Relaxed structures: P-62m TaN(10-10) on R-3m Bi3Se4(0001)

8 cells of TaN(10-10) on 7 of Bi3Se4(0001), with [1-213] along [41-50]; the film is strained by −1.5% and −4.5% in the plane and +2.7% along its normal. The learned potential PET-MAD placed the film on the substrate, for up to three pairs of terminations. DFT then relaxed up to 6 Å on each side of the interface, with the rest of the substrate held and the rest of the film rigid, and the same atoms of each slab alone.

The interface (21 Bi, 72 N, 28 Se and 72 Ta atoms), relaxed in r2SCAN+rVV10:
193
Lattice="-2.1635 11.242 0 -8.6541 -7.4947 0 0 0 38.4" pbc="T T F"
Se -6.493 -3.745 6.804
Se -8.656 0.002 6.804
Se -4.329 0.002 6.804
Se -0.002 0.002 6.804
Se -6.493 3.749 6.804
Se -2.166 3.749 6.804
Se -4.329 7.497 6.804
Bi -8.653 -4.996 8.197
Bi -6.49 -1.249 8.197
Bi -2.163 -1.249 8.197
Bi -8.653 2.499 8.197
Bi -4.326 2.499 8.197
Bi -6.49 6.246 8.197
Bi -2.163 6.246 8.197
Se -8.655 -2.497 10.182
Se -4.328 -2.497 10.182
Se -6.492 1.25 10.182
Se -2.164 1.25 10.182
Se -8.655 4.998 10.182
Se -4.328 4.998 10.182
Se -2.164 8.745 10.182
Bi -6.491 -3.747 11.813
Bi -8.654 0 11.813
Bi -4.327 0 11.813
Bi 0 0 11.813
Bi -6.491 3.747 11.813
Bi -2.163 3.747 11.813
Bi -4.327 7.495 11.813
Se -8.589 -5.1 13.308
Se -6.492 -1.21 13.306
Se -4.321 2.512 13.335
Se -6.491 6.232 13.346
Se -2.122 6.293 13.324
Se -2.227 -1.255 13.354
Se -8.641 2.59 13.396
Bi -8.983 -2.682 15.281
Bi -3.224 3.898 15.715
Bi -8.482 4.712 15.931
Bi -2.5 -1.714 16.081
Bi -8.945 0.036 16.678
Bi -5.5 -2.047 16.766
Se -8.397 -4.978 17.041
Se -5.448 0.758 17.206
Bi -2.519 1.22 17.198
Se -6.203 3.677 17.23
Se -6.569 6.659 17.169
Se -10.331 2.999 17.253
Se -2.703 7.446 17.863
Se -2.092 4.392 18.319
Ta -5.748 2.281 19.342
Ta -6.264 5.17 19.346
Ta -8.312 -6.903 19.442
Ta -4.571 -3.233 19.442
Ta -9.948 1.518 19.428
Ta -8.812 -4.145 19.514
Ta -9.393 -1.235 19.453
Ta -5.07 -0.549 19.452
N -6.915 -3.727 19.622
N -7.469 -0.95 19.608
N -3.178 -0.122 19.643
N -8.028 1.882 19.602
N -8.584 4.697 19.608
N -3.893 2.596 19.699
N -4.433 5.519 19.696
N -4.841 8.334 19.662
Ta -3.314 4.237 20.897
Ta -3.849 7.058 20.942
Ta -2.202 -1.377 20.951
Ta -2.74 1.427 20.956
Ta -6.378 -5.089 21.109
Ta -6.929 -2.282 21.111
N -0.866 0.336 21.146
Ta -7.473 0.524 21.086
Ta -8.006 3.342 21.1
N -1.982 5.974 21.135
N -2.495 8.772 21.137
N -1.432 3.138 21.168
N -5.141 -3.402 21.407
N -5.689 -0.579 21.401
N -6.234 2.22 21.372
N -6.768 5.036 21.366
N -7.682 -3.883 22.334
N -8.224 -1.075 22.329
N -3.291 -0.115 22.337
N -8.754 1.734 22.322
N -3.837 2.688 22.327
N -9.294 4.551 22.329
N -4.373 5.485 22.326
N -4.909 8.297 22.341
Ta -8.907 -5.58 22.52
Ta -9.463 -2.768 22.508
Ta -9.992 0.044 22.509
Ta -10.525 2.855 22.512
Ta -4.504 -1.815 22.668
Ta -5.061 0.997 22.679
Ta -5.599 3.802 22.666
Ta -6.133 6.607 22.681
Ta -6.756 -3.707 24.129
Ta -7.298 -0.897 24.126
Ta -2.397 0.051 24.131
N -0.445 0.42 24.089
Ta -7.84 1.911 24.123
N -5.875 2.294 24.149
Ta -2.942 2.857 24.125
N -0.992 3.233 24.09
Ta -8.378 4.725 24.127
N -6.413 5.1 24.15
Ta -3.481 5.664 24.125
N -1.533 6.045 24.086
Ta -4.016 8.473 24.132
N -2.067 8.855 24.085
N -4.79 -3.326 24.152
N -5.331 -0.518 24.151
Ta -8.9 -5.576 25.642
Ta -9.441 -2.766 25.642
Ta -4.572 -1.829 25.642
Ta -9.981 0.045 25.642
Ta -5.113 0.982 25.642
Ta -10.522 2.855 25.642
Ta -5.654 3.792 25.642
Ta -6.195 6.603 25.642
N -7.656 -3.884 25.938
N -8.197 -1.073 25.938
N -3.329 -0.137 25.938
N -8.738 1.737 25.938
N -3.87 2.674 25.938
N -9.279 4.548 25.938
N -4.411 5.484 25.938
N -4.952 8.295 25.938
N -5.223 -3.416 26.908
N -5.764 -0.606 26.908
N -0.896 0.331 26.908
N -6.305 2.205 26.908
N -1.437 3.142 26.908
N -6.846 5.015 26.908
N -1.978 5.952 26.908
N -2.519 8.763 26.908
Ta -6.457 -5.11 27.211
Ta -6.998 -2.299 27.211
Ta -2.13 -1.363 27.211
Ta -7.539 0.511 27.211
Ta -2.671 1.448 27.211
Ta -8.079 3.322 27.211
Ta -3.212 4.259 27.211
Ta -3.752 7.069 27.211
Ta -8.643 -6.987 28.716
Ta -9.184 -4.176 28.716
Ta -4.316 -3.239 28.716
Ta -9.725 -1.366 28.716
Ta -4.857 -0.429 28.716
Ta -10.266 1.445 28.716
Ta -5.398 2.382 28.716
Ta -5.939 5.192 28.716
N -7.212 -3.798 28.758
N -7.753 -0.987 28.758
N -2.885 -0.051 28.758
N -8.294 1.823 28.758
N -3.426 2.76 28.758
N -8.835 4.634 28.758
N -3.966 5.57 28.758
N -4.507 8.381 28.758
Ta -6.391 -5.095 30.279
Ta -6.932 -2.285 30.279
Ta -2.064 -1.348 30.279
Ta -7.473 0.526 30.279
Ta -2.605 1.463 30.279
Ta -8.013 3.336 30.279
Ta -3.146 4.273 30.279
Ta -3.686 7.084 30.279
N -5.14 -3.399 30.614
N -5.681 -0.589 30.614
N -0.813 0.348 30.614
N -6.221 2.222 30.614
N -1.353 3.159 30.614
N -6.762 5.032 30.614
N -1.894 5.969 30.614
N -2.435 8.78 30.614
Ta -8.673 -5.535 31.643
N -7.518 -3.853 31.617
Ta -9.214 -2.724 31.643
Ta -4.346 -1.788 31.643
N -8.059 -1.043 31.617
N -3.191 -0.106 31.617
Ta -9.755 0.086 31.643
Ta -4.887 1.023 31.643
N -8.6 1.768 31.617
N -3.732 2.705 31.617
Ta -10.295 2.896 31.643
Ta -5.428 3.833 31.643
N -9.141 4.578 31.617
N -4.273 5.515 31.617
Ta -5.968 6.644 31.643
N -4.814 8.326 31.617

The strained slab of P-62m TaN(10-10) alone (72 N and 72 Ta atoms), relaxed in r2SCAN+rVV10:
144
Lattice="-2.1635 11.242 0 -8.6541 -7.4947 0 0 0 25.6" pbc="T T F"
Ta -8.603 -6.979 6.768
Ta -9.144 -4.168 6.768
N -7.261 -3.804 6.838
Ta -4.292 -3.236 6.772
Ta -9.684 -1.358 6.768
N -7.801 -0.994 6.838
Ta -4.833 -0.424 6.772
N -2.948 -0.06 6.835
Ta -10.225 1.453 6.768
N -8.342 1.817 6.838
Ta -5.374 2.385 6.772
N -3.489 2.751 6.835
N -8.883 4.627 6.838
Ta -5.915 5.197 6.772
N -4.03 5.561 6.835
N -4.571 8.372 6.835
Ta -6.496 -5.113 8.246
Ta -7.036 -2.302 8.246
Ta -2.172 -1.366 8.234
Ta -7.577 0.508 8.246
Ta -2.712 1.445 8.234
Ta -8.118 3.319 8.246
Ta -3.253 4.255 8.234
Ta -3.794 7.066 8.234
N -5.207 -3.407 8.539
N -5.748 -0.596 8.539
N -0.88 0.341 8.53
N -6.289 2.214 8.539
N -1.421 3.151 8.53
N -6.83 5.025 8.539
N -1.962 5.962 8.53
N -2.502 8.772 8.53
N -7.662 -3.88 9.588
N -8.203 -1.07 9.588
N -3.332 -0.132 9.585
N -8.743 1.741 9.588
N -3.872 2.678 9.585
N -9.284 4.551 9.588
N -4.413 5.489 9.585
N -4.954 8.299 9.585
Ta -8.893 -5.575 9.843
Ta -9.434 -2.764 9.843
Ta -4.562 -1.826 9.845
Ta -9.975 0.046 9.843
Ta -5.103 0.984 9.845
Ta -10.516 2.857 9.843
Ta -5.643 3.795 9.845
Ta -6.184 6.605 9.845
Ta -6.752 -3.705 11.381
N -4.791 -3.327 11.369
Ta -7.293 -0.895 11.381
N -5.332 -0.517 11.369
Ta -2.425 0.042 11.381
N -0.466 0.42 11.368
Ta -7.834 1.916 11.381
N -5.873 2.294 11.369
Ta -2.966 2.852 11.381
N -1.007 3.23 11.368
Ta -8.374 4.726 11.381
N -6.414 5.104 11.369
Ta -3.507 5.663 11.381
N -1.548 6.041 11.368
Ta -4.048 8.473 11.381
N -2.089 8.851 11.368
Ta -8.908 -5.575 12.893
Ta -9.449 -2.765 12.893
Ta -4.581 -1.828 12.893
Ta -9.989 0.046 12.893
Ta -5.122 0.983 12.893
Ta -10.53 2.856 12.893
Ta -5.662 3.793 12.893
Ta -6.203 6.604 12.893
N -7.664 -3.883 13.189
N -8.205 -1.073 13.189
N -3.337 -0.136 13.189
N -8.746 1.738 13.189
N -3.878 2.675 13.189
N -9.287 4.548 13.189
N -4.419 5.485 13.189
N -4.96 8.296 13.189
N -5.231 -3.415 14.159
N -5.772 -0.605 14.159
N -0.904 0.332 14.159
N -6.313 2.206 14.159
N -1.445 3.143 14.159
N -6.854 5.016 14.159
N -1.986 5.953 14.159
N -2.527 8.764 14.159
Ta -6.465 -5.109 14.462
Ta -7.006 -2.299 14.462
Ta -2.138 -1.362 14.462
Ta -7.547 0.512 14.462
Ta -2.679 1.449 14.462
Ta -8.088 3.322 14.462
Ta -3.22 4.259 14.462
Ta -3.761 7.07 14.462
Ta -8.651 -6.986 15.967
Ta -9.192 -4.175 15.967
N -7.22 -3.797 16.009
Ta -4.324 -3.238 15.967
Ta -9.733 -1.365 15.967
N -7.761 -0.987 16.009
Ta -4.865 -0.428 15.967
N -2.893 -0.05 16.009
Ta -10.274 1.446 15.967
N -8.302 1.824 16.009
Ta -5.406 2.383 15.967
N -3.434 2.761 16.009
N -8.843 4.634 16.009
Ta -5.947 5.193 15.967
N -3.975 5.571 16.009
N -4.516 8.382 16.009
Ta -6.399 -5.095 17.53
Ta -6.94 -2.284 17.53
Ta -2.072 -1.347 17.53
Ta -7.481 0.526 17.53
Ta -2.613 1.463 17.53
Ta -8.021 3.337 17.53
Ta -3.154 4.274 17.53
Ta -3.695 7.084 17.53
N -5.148 -3.398 17.864
N -5.689 -0.588 17.864
N -0.821 0.349 17.864
N -6.23 2.223 17.864
N -1.362 3.159 17.864
N -6.77 5.033 17.864
N -1.902 5.97 17.864
N -2.443 8.78 17.864
Ta -8.681 -5.534 18.894
N -7.526 -3.852 18.868
Ta -9.222 -2.724 18.894
Ta -4.354 -1.787 18.894
N -8.067 -1.042 18.868
N -3.199 -0.105 18.868
Ta -9.763 0.087 18.894
Ta -4.895 1.024 18.894
N -8.608 1.769 18.868
N -3.74 2.705 18.868
Ta -10.304 2.897 18.894
Ta -5.436 3.834 18.894
N -9.149 4.579 18.868
N -4.281 5.516 18.868
Ta -5.977 6.645 18.894
N -4.822 8.326 18.868

The interface (21 Bi, 72 N, 28 Se and 72 Ta atoms), relaxed in r2SCAN+rVV10:
193
Lattice="-2.1635 11.242 0 -8.6541 -7.4947 0 0 0 38.4" pbc="T T F"
Se -6.493 -3.745 6.861
Se -8.656 0.002 6.861
Se -4.329 0.002 6.861
Se -0.002 0.002 6.861
Se -6.493 3.749 6.861
Se -2.166 3.749 6.861
Se -4.329 7.497 6.861
Bi -8.653 -4.996 8.255
Bi -6.49 -1.249 8.255
Bi -2.163 -1.249 8.255
Bi -8.653 2.499 8.255
Bi -4.326 2.499 8.255
Bi -6.49 6.246 8.255
Bi -2.163 6.246 8.255
Se -8.655 -2.497 10.239
Se -4.328 -2.497 10.239
Se -6.492 1.25 10.239
Se -2.164 1.25 10.239
Se -8.655 4.998 10.239
Se -4.328 4.998 10.239
Se -2.164 8.745 10.239
Bi -6.491 -3.747 11.87
Bi -8.654 0 11.87
Bi -4.327 0 11.87
Bi 0 0 11.87
Bi -6.491 3.747 11.87
Bi -2.163 3.747 11.87
Bi -4.327 7.495 11.87
Se -6.44 -1.242 13.349
Se -8.642 -4.978 13.39
Se -2.152 -1.23 13.437
Se -8.672 2.486 13.384
Se -4.295 2.489 13.369
Se -6.433 6.191 13.427
Se -2.16 6.328 13.509
Bi -4.338 4.869 15.222
Bi -2.782 8.894 15.5
Bi -8.048 -2.237 16.046
Se -4.871 0.673 16.584
Se -4.648 7.265 16.562
Bi -7.544 0.797 16.702
Se -9.715 3.273 17.015
Se -7.793 5.902 17.033
Bi -8.509 -5.215 17.072
Se -2.572 3.506 17.065
Se -2.1 -0.874 17.427
Bi -5.06 -2.459 17.48
Bi -5.853 3.349 17.515
Se -1.31 6.558 17.525
Ta -7.897 -1.008 19.213
Ta -5.669 0.879 19.193
Ta -8.905 4.561 19.184
Ta -1.354 4.608 19.238
Ta -4.618 8.355 19.209
Ta -2.41 10.181 19.236
Ta -3.541 2.714 19.313
Ta -6.748 6.512 19.329
N -5.777 -1.206 19.41
N -7.981 -3.062 19.525
N -3.622 0.69 19.549
N -1.462 2.529 19.538
N -6.859 4.377 19.516
N -2.544 8.185 19.522
N -8.999 2.524 19.612
N -4.721 6.3 19.555
N -8.499 -6.818 20.394
N -6.354 -4.949 20.422
N -2.026 -1.192 20.442
N -7.414 0.663 20.44
N -3.094 4.448 20.438
N -4.158 -3.026 20.482
N -9.606 -1.188 20.471
N -5.282 2.543 20.489
Ta -6.269 -2.853 20.741
Ta -8.416 -4.727 20.751
Ta -4.094 -0.946 20.787
Ta -9.496 0.897 20.815
Ta -1.934 0.897 20.783
Ta -7.345 2.758 20.825
Ta -5.174 4.644 20.797
Ta -3.031 6.538 20.791
Ta -10.059 3.72 22.243
N -7.664 -3.417 22.284
Ta -8.977 -1.905 22.264
N -5.507 -1.534 22.283
Ta -6.812 -0.026 22.267
N -3.335 0.333 22.307
Ta -4.651 1.841 22.284
N -8.748 2.209 22.332
N -1.16 2.205 22.291
Ta -2.479 3.719 22.258
N -6.588 4.09 22.316
Ta -7.9 5.599 22.257
N -4.421 5.965 22.313
Ta -5.725 7.485 22.278
N -2.263 7.833 22.309
Ta -3.569 9.349 22.262
Ta -8.412 -4.732 23.808
Ta -6.255 -2.854 23.803
Ta -4.09 -0.982 23.816
Ta -9.499 0.888 23.828
Ta -1.921 0.89 23.815
Ta -7.331 2.764 23.828
Ta -5.17 4.639 23.818
Ta -3.006 6.511 23.821
N -8.488 -6.827 24.082
N -6.329 -4.95 24.088
N -4.172 -3.075 24.097
N -9.574 -1.208 24.093
N -2.002 -1.202 24.093
N -7.413 0.668 24.098
N -5.247 2.547 24.103
N -3.082 4.415 24.089
N -7.954 -3.08 25.077
N -5.791 -1.206 25.077
N -3.627 0.668 25.077
N -9.036 2.541 25.077
N -1.464 2.541 25.077
N -6.872 4.415 25.077
N -4.709 6.289 25.077
N -2.545 8.162 25.077
Ta -7.876 -0.976 25.373
Ta -5.712 0.897 25.373
Ta -3.549 2.771 25.373
Ta -8.957 4.645 25.373
Ta -1.385 4.645 25.373
Ta -6.794 6.518 25.373
Ta -4.631 8.392 25.373
Ta -2.467 10.266 25.373
Ta -7.35 -3.768 26.894
Ta -5.187 -1.894 26.894
N -9.293 -1.527 26.906
Ta -3.023 -0.02 26.894
N -7.13 0.347 26.906
Ta -8.432 1.853 26.894
Ta -0.86 1.853 26.894
N -4.966 2.22 26.906
Ta -6.269 3.727 26.894
N -10.375 4.094 26.906
N -2.803 4.094 26.906
Ta -4.105 5.601 26.894
N -8.212 5.968 26.906
Ta -1.942 7.474 26.894
N -6.048 7.841 26.906
N -3.885 9.715 26.906
Ta -7.862 -0.994 28.429
Ta -5.698 0.88 28.429
Ta -3.535 2.754 28.429
Ta -8.944 4.627 28.429
Ta -1.371 4.627 28.429
Ta -6.78 6.501 28.429
Ta -4.616 8.375 28.429
Ta -2.453 10.248 28.429
N -7.934 -3.097 28.7
N -5.77 -1.224 28.7
N -3.607 0.65 28.7
N -9.016 2.524 28.7
N -1.443 2.524 28.7
N -6.852 4.397 28.7
N -4.689 6.271 28.7
N -2.525 8.145 28.7
N -8.461 -6.859 29.778
N -6.298 -4.986 29.778
N -4.134 -3.112 29.778
N -9.543 -1.238 29.778
N -1.971 -1.238 29.778
N -7.379 0.635 29.778
N -5.216 2.509 29.778
N -3.052 4.383 29.778
Ta -8.431 -4.709 30.03
Ta -6.267 -2.836 30.03
Ta -4.104 -0.962 30.03
Ta -9.512 0.912 30.03
Ta -1.94 0.912 30.03
Ta -7.349 2.785 30.03
Ta -5.185 4.659 30.03
Ta -3.022 6.533 30.03
N -7.744 -3.319 31.421
N -5.581 -1.445 31.421
N -3.417 0.428 31.421
N -8.826 2.302 31.421
N -1.254 2.302 31.421
N -6.662 4.176 31.421
N -4.499 6.049 31.421
N -2.335 7.923 31.421
Ta -8.968 -1.891 31.569
Ta -6.805 -0.018 31.569
Ta -4.641 1.856 31.569
Ta -10.05 3.73 31.569
Ta -2.478 3.73 31.569
Ta -7.887 5.603 31.569
Ta -5.723 7.477 31.569
Ta -3.559 9.351 31.569

The strained slab of P-62m TaN(10-10) alone (72 N and 72 Ta atoms), relaxed in r2SCAN+rVV10:
144
Lattice="-2.1635 11.242 0 -8.6541 -7.4947 0 0 0 25.6" pbc="T T F"
Ta -7.724 -1.053 6.669
Ta -5.56 0.821 6.669
Ta -3.397 2.695 6.669
Ta -8.805 4.568 6.668
Ta -1.233 4.569 6.669
Ta -6.642 6.442 6.668
Ta -4.478 8.316 6.668
Ta -2.315 10.189 6.668
N -7.86 -3.084 6.818
N -5.696 -1.21 6.818
N -3.533 0.663 6.818
N -8.941 2.537 6.818
N -1.369 2.537 6.818
N -6.778 4.41 6.818
N -4.614 6.284 6.818
N -2.451 8.158 6.818
N -8.43 -6.796 7.75
N -6.267 -4.923 7.75
N -4.103 -3.049 7.75
N -9.512 -1.175 7.751
N -1.94 -1.175 7.75
N -7.348 0.699 7.751
N -5.185 2.572 7.751
N -3.021 4.446 7.751
Ta -8.334 -4.724 8.124
Ta -6.17 -2.85 8.124
Ta -4.006 -0.976 8.124
Ta -9.415 0.898 8.125
Ta -1.843 0.897 8.124
Ta -7.252 2.771 8.125
Ta -5.088 4.645 8.125
Ta -2.925 6.519 8.125
N -7.587 -3.398 9.634
Ta -8.896 -1.888 9.592
N -5.423 -1.525 9.634
Ta -6.732 -0.014 9.592
N -3.26 0.349 9.634
Ta -4.569 1.859 9.592
N -8.67 2.224 9.634
N -1.096 2.223 9.634
Ta -9.979 3.734 9.592
Ta -2.405 3.733 9.592
N -6.507 4.098 9.634
Ta -7.815 5.608 9.592
N -4.343 5.972 9.634
Ta -5.652 7.482 9.592
N -2.179 7.845 9.634
Ta -3.488 9.355 9.592
Ta -8.336 -4.719 11.149
Ta -6.173 -2.845 11.149
Ta -4.009 -0.971 11.149
Ta -9.418 0.902 11.149
Ta -1.845 0.902 11.149
Ta -7.255 2.776 11.149
Ta -5.091 4.65 11.149
Ta -2.927 6.523 11.149
N -8.413 -6.814 11.418
N -6.25 -4.94 11.418
N -4.086 -3.066 11.418
N -9.495 -1.193 11.417
N -1.923 -1.193 11.418
N -7.332 0.681 11.417
N -5.168 2.555 11.417
N -3.005 4.428 11.417
N -7.876 -3.067 12.407
N -5.713 -1.193 12.407
N -3.549 0.681 12.407
N -8.958 2.554 12.407
N -1.386 2.554 12.407
N -6.795 4.428 12.407
N -4.631 6.302 12.407
N -2.467 8.175 12.407
Ta -7.798 -0.963 12.703
Ta -5.634 0.91 12.703
Ta -3.471 2.784 12.703
Ta -8.88 4.658 12.703
Ta -1.307 4.657 12.703
Ta -6.716 6.531 12.703
Ta -4.553 8.405 12.703
Ta -2.389 10.278 12.703
Ta -7.273 -3.755 14.224
Ta -5.109 -1.881 14.224
N -9.216 -1.514 14.236
Ta -2.945 -0.008 14.224
N -7.052 0.36 14.236
Ta -8.354 1.866 14.224
Ta -0.782 1.866 14.224
N -4.888 2.233 14.236
Ta -6.191 3.74 14.224
N -10.297 4.107 14.236
N -2.725 4.107 14.236
Ta -4.027 5.613 14.224
N -8.134 5.981 14.236
Ta -1.864 7.487 14.224
N -5.97 7.854 14.236
N -3.807 9.728 14.236
Ta -7.784 -0.981 15.76
Ta -5.62 0.893 15.76
Ta -3.457 2.766 15.76
Ta -8.866 4.64 15.76
Ta -1.293 4.64 15.76
Ta -6.702 6.514 15.76
Ta -4.538 8.387 15.76
Ta -2.375 10.261 15.76
N -7.856 -3.085 16.03
N -5.692 -1.211 16.03
N -3.529 0.663 16.03
N -8.938 2.536 16.03
N -1.365 2.536 16.03
N -6.774 4.41 16.03
N -4.611 6.284 16.03
N -2.447 8.157 16.03
N -8.383 -6.847 17.108
N -6.22 -4.973 17.108
N -4.056 -3.099 17.108
N -9.465 -1.226 17.108
N -1.893 -1.226 17.108
N -7.302 0.648 17.108
N -5.138 2.522 17.108
N -2.974 4.395 17.108
Ta -8.353 -4.696 17.36
Ta -6.189 -2.823 17.36
Ta -4.026 -0.949 17.36
Ta -9.434 0.925 17.36
Ta -1.862 0.925 17.36
Ta -7.271 2.798 17.36
Ta -5.107 4.672 17.36
Ta -2.944 6.546 17.36
N -7.666 -3.306 18.751
N -5.503 -1.433 18.751
N -3.339 0.441 18.751
N -8.748 2.315 18.751
N -1.176 2.315 18.751
N -6.584 4.188 18.751
N -4.421 6.062 18.751
N -2.257 7.936 18.751
Ta -8.89 -1.878 18.899
Ta -6.727 -0.005 18.899
Ta -4.563 1.869 18.899
Ta -9.972 3.743 18.899
Ta -2.4 3.743 18.899
Ta -7.809 5.616 18.899
Ta -5.645 7.49 18.899
Ta -3.482 9.364 18.899

The interface (21 Bi, 72 N, 28 Se and 72 Ta atoms), relaxed in r2SCAN+rVV10:
193
Lattice="-2.1635 11.242 0 -8.6541 -7.4947 0 0 0 38.4" pbc="T T F"
Se -6.493 -3.745 6.651
Se -8.656 0.002 6.651
Se -4.329 0.002 6.651
Se -0.002 0.002 6.651
Se -6.493 3.749 6.651
Se -2.166 3.749 6.651
Se -4.329 7.497 6.651
Bi -8.653 -4.996 8.045
Bi -6.49 -1.249 8.045
Bi -2.163 -1.249 8.045
Bi -8.653 2.499 8.045
Bi -4.326 2.499 8.045
Bi -6.49 6.246 8.045
Bi -2.163 6.246 8.045
Se -8.655 -2.497 10.029
Se -4.328 -2.497 10.029
Se -6.492 1.25 10.029
Se -2.164 1.25 10.029
Se -8.655 4.998 10.029
Se -4.328 4.998 10.029
Se -2.164 8.745 10.029
Bi -6.491 -3.747 11.66
Bi -8.654 0 11.66
Bi -4.327 0 11.66
Bi 0 0 11.66
Bi -6.491 3.747 11.66
Bi -2.163 3.747 11.66
Bi -4.327 7.495 11.66
Se -8.641 -5.013 13.19
Se -2.207 -1.207 13.23
Se -4.176 2.468 13.219
Se -8.637 2.556 13.224
Se -6.55 6.317 13.228
Se -2.036 6.18 13.339
Se -6.789 -1.492 13.444
Bi -8.739 -2.595 15.232
Bi -4.293 -2.393 15.159
Bi -5.035 4.868 15.201
Bi -8.196 5.013 15.345
Bi -5.574 0.536 15.653
Bi -2.652 1.477 15.656
Bi -2.27 9.259 16.134
Se -4.426 7.293 16.271
Se -8.816 -0.4 16.917
Se -5.896 -3.95 16.978
Se -3.003 4.005 17.013
Se -8.405 -6.739 17.085
Se -2.514 -1.102 17.46
Se -6.078 2.449 17.58
N -8.355 -3.375 18.902
N -6.196 -1.494 18.898
N -9.333 2.264 18.938
N -7.273 4.234 18.931
N -5.148 5.997 18.901
N -2.9 7.855 18.912
N -4.042 0.404 18.984
N -1.85 2.192 18.969
Ta -8.163 -1.396 19.145
Ta -3.876 2.391 19.126
Ta -7.105 6.182 19.14
Ta -4.864 7.989 19.062
Ta -2.72 9.885 19.1
Ta -5.994 0.501 19.165
Ta -9.223 4.23 19.2
Ta -1.654 4.17 19.195
Ta -5.558 -2.203 20.645
N -9.661 -1.849 20.635
N -7.489 0.029 20.638
N -10.732 3.769 20.646
N -3.187 3.783 20.636
Ta -4.49 5.302 20.631
Ta -2.307 7.168 20.644
N -6.394 7.557 20.613
N -4.229 9.398 20.613
Ta -7.716 -4.066 20.664
Ta -3.385 -0.341 20.677
Ta -8.791 1.539 20.667
Ta -1.22 1.531 20.684
N -5.335 1.929 20.663
Ta -6.625 3.438 20.655
N -8.581 5.678 20.666
Ta -8.253 -1.275 22.179
Ta -6.092 0.603 22.185
Ta -3.932 2.48 22.183
Ta -9.332 4.354 22.191
Ta -1.769 4.353 22.178
Ta -7.168 6.234 22.178
Ta -5.004 8.103 22.156
Ta -2.843 9.969 22.173
N -8.334 -3.362 22.478
N -6.169 -1.492 22.468
N -4.009 0.386 22.475
N -9.415 2.26 22.48
N -1.851 2.262 22.484
N -7.247 4.136 22.469
N -5.087 6.009 22.46
N -2.924 7.877 22.468
N -4.543 -3.359 23.445
N -2.385 -1.492 23.444
N -1.306 6.005 23.45
N -6.71 -5.233 23.454
N -7.796 0.384 23.45
N -0.223 0.384 23.45
N -5.632 2.26 23.453
N -3.47 4.136 23.451
Ta -8.795 -5.016 23.738
Ta -6.627 -3.144 23.736
Ta -4.463 -1.273 23.735
Ta -9.876 0.603 23.734
Ta -2.301 0.601 23.738
Ta -7.712 2.479 23.738
Ta -5.548 4.355 23.733
Ta -3.386 6.227 23.732
N -8.035 -3.704 25.258
Ta -9.344 -2.202 25.256
N -5.871 -1.83 25.258
Ta -7.18 -0.329 25.256
N -3.708 0.044 25.258
Ta -5.017 1.545 25.256
N -9.117 1.918 25.258
N -1.544 1.917 25.258
Ta -10.425 3.419 25.256
Ta -2.853 3.419 25.256
N -6.953 3.791 25.258
Ta -8.262 5.292 25.256
N -4.79 5.665 25.258
Ta -6.098 7.166 25.256
N -2.626 7.539 25.258
Ta -3.935 9.04 25.256
Ta -8.778 -5.036 26.797
Ta -6.615 -3.162 26.797
Ta -4.451 -1.288 26.797
Ta -9.86 0.585 26.797
Ta -2.288 0.585 26.797
Ta -7.697 2.459 26.797
Ta -5.533 4.333 26.797
Ta -3.37 6.206 26.797
N -6.691 -5.262 27.067
N -4.527 -3.389 27.067
N -2.364 -1.515 27.067
N -7.772 0.359 27.067
N -0.2 0.359 27.067
N -5.609 2.232 27.067
N -3.445 4.106 27.067
N -1.282 5.98 27.067
N -8.303 -3.399 28.102
N -6.14 -1.526 28.102
N -3.976 0.348 28.102
N -9.385 2.222 28.102
N -1.813 2.222 28.102
N -7.222 4.095 28.102
N -5.058 5.969 28.102
N -2.894 7.843 28.102
Ta -8.236 -1.292 28.326
Ta -6.072 0.582 28.326
Ta -3.909 2.456 28.326
Ta -9.318 4.329 28.326
Ta -1.745 4.329 28.326
Ta -7.154 6.203 28.326
Ta -4.991 8.076 28.326
Ta -2.827 9.95 28.326
N -8.591 -7.441 29.832
N -6.427 -5.567 29.832
N -4.263 -3.693 29.832
N -9.672 -1.82 29.832
N -2.1 -1.82 29.832
N -7.509 0.054 29.832
N -5.345 1.928 29.832
N -3.182 3.801 29.832
Ta -7.734 -4.053 29.969
Ta -5.57 -2.179 29.969
Ta -3.407 -0.306 29.969
Ta -8.816 1.568 29.969
Ta -1.243 1.568 29.969
Ta -6.652 3.442 29.969
Ta -4.489 5.315 29.969
Ta -2.325 7.189 29.969
Ta -8.162 -1.373 31.275
Ta -5.999 0.501 31.275
Ta -3.835 2.375 31.275
Ta -9.244 4.248 31.275
Ta -1.672 4.248 31.275
Ta -7.081 6.122 31.275
Ta -4.917 7.996 31.275
Ta -2.754 9.869 31.275
N -8.4 -3.285 31.701
N -6.237 -1.411 31.701
N -4.073 0.463 31.701
N -9.482 2.336 31.701
N -1.91 2.336 31.701
N -7.318 4.21 31.701
N -5.155 6.084 31.701
N -2.991 7.957 31.701
